Crystal record: SrZnSi2O6 (R-3)

SrZnSi2O6 was derived from SrZnC2O6 (R-3; itself a constructed crystal) by replacing C by Si.

How was it computed?
We optimised the atoms and lattice with plane-wave HSE06 in our DFT code, keeping the symmetry. For comparison we relaxed it with r2SCAN (our DFT code) and the machine-learned potential MACE-MPA-0.

Computing times, on virtual CPUs of a shared AMD EPYC server
Method | k-points | One run
HSE06 (our DFT code) | 6×6×6 | 56 s on 2 CPUs
HSE06 (VASP) | 3×3×3 | not given
r2SCAN (our DFT code) | 6×6×6 | 28 s on 1 CPU
r2SCAN+D3(BJ)-ATM (our DFT code) | 6×6×6 | 20 s on 1 CPU
DD-r2SCANH (VASP) | 4×4×4 | not given
HSE06+BSE (VASP) | 6×6×6 | not given
MACE-MPA-0 | n/a | under 1 s on 1 CPU
One run is the wall time to compute the 10-atom cell from scratch, at fixed geometry with those k-points, plus any analysis of its bands, orbitals and charges, which differs between methods. One run of DD-r2SCANH (VASP) leaves out the run for its permittivity. Semilocal runs correct the energies, forces and stresses of HSE06 (VASP) for a coarse k-mesh, and a single run's time leaves them out. The time of a method with +BSE in its name includes its semilocal bands and screening, but not the run whose gap it borrows.

An atom moved by 1.2 Å as the cell relaxed, so its bonds may not be those that it was built with.

Where are the atoms?
The crystal is trigonal (R-3). Its primitive cell in POSCAR format:
SrZnSi2O6
1.0
-2.4134 4.1802 0
2.4134 4.1802 0
-2.4134 -1.3934 -5.9714
Si O Zn Sr
2 6 1 1
Direct
0.8283 0.3435 0.5152
0.1717 0.6565 0.4848
0.4421 0.7359 0.6644
0.5579 0.2641 0.3356
0.822 0.1065 0.6644
0.178 0.8935 0.3356
0.0715 0.4865 0.6644
0.9285 0.5135 0.3356
0.5 0 0.5
0 0 0

Sr has 6 O at 2.51 and 2 Si at 3.08 Å; Zn has 6 O at 2.06 Å.

What does the calculation predict?
Property | HSE06 | r2SCAN | MACE-MPA-0
Band gap (eV) | 5.42 | 4.13 | n/a
Formation energy (eV/atom) | −2.561 | −2.672 | −2.603
Volume per atom (Å³) | 12.05 | 12.10 | 12.50
Bulk modulus (GPa) | n/a | n/a | 124
Harmonic-mean electron mass (m_e) | 0.534 | 0.533 | n/a

In HSE06 the gap is indirect. The hybrid DD-r2SCANH in the program VASP disagrees on the band gap, giving 7.27 eV. Excitons were added by the Bethe-Salpeter equation (HSE06+BSE, in VASP), on PBEsol bands moved rigidly to the gap of HSE06. In tests, such excitons' binding energies lay up to 35% above those of published calculations. The ions are held still. In a polar crystal their screening weakens the real binding, at times severalfold if it is well under 1 eV. The equation's k-mesh and limited bands can put its refractive index 5% off, or 10% near the absorption edge. HSE06's gap is often 1 to 3 eV too narrow in a wide-gap crystal, and about 1 eV in a thin film, which puts the excitons too low by as much, and an index up to 15% too high. In HSE06+BSE, the lowest direct exciton's binding energy is 0.67 eV and the mean refractive index at 589 nm is 1.78. The binding energy counts from the smallest direct gap, and that exciton is dark or weak.

What is known of its stability?
At 0 K, PBEsol in our DFT code finds no imaginary vibration at the zone centre.